Relaxed surfaces of Y4InS3 (Pm-3m)

Miller indices refer to the conventional cell with roughly a = 5.7 Å. A slab's termination, or an adsorbate's site, needn't be the most stable one. Unless it was free, the lattice is the bulk crystal's, which may come from another functional.

A (100) slab (3 In, 9 S and 12 Y atoms), relaxed in r2SCAN with the first 8 atoms held:
24
Lattice="5.7287 0 0 0 5.7287 0 0 0 29.6218" pbc="T T F"
Y 0 0 13.379
S 2.864 0 13.379
S 0 2.864 13.379
Y 2.864 2.864 13.379
In 0 0 16.243
Y 2.864 0 16.243
Y 0 2.864 16.243
S 2.864 2.864 16.243
S 2.864 0 7.549
S 0 2.864 7.549
Y 0 0 7.639
Y 2.864 2.864 7.972
In 0 0 10.459
Y 2.864 0 10.536
Y 0 2.864 10.536
S 2.864 2.864 10.637
Y 2.864 2.864 19.048
S 2.864 0 19.063
S 0 2.864 19.063
Y 0 0 19.203
Y 2.864 0 21.792
Y 0 2.864 21.792
S 2.864 2.864 21.783
In 0 0 22.404
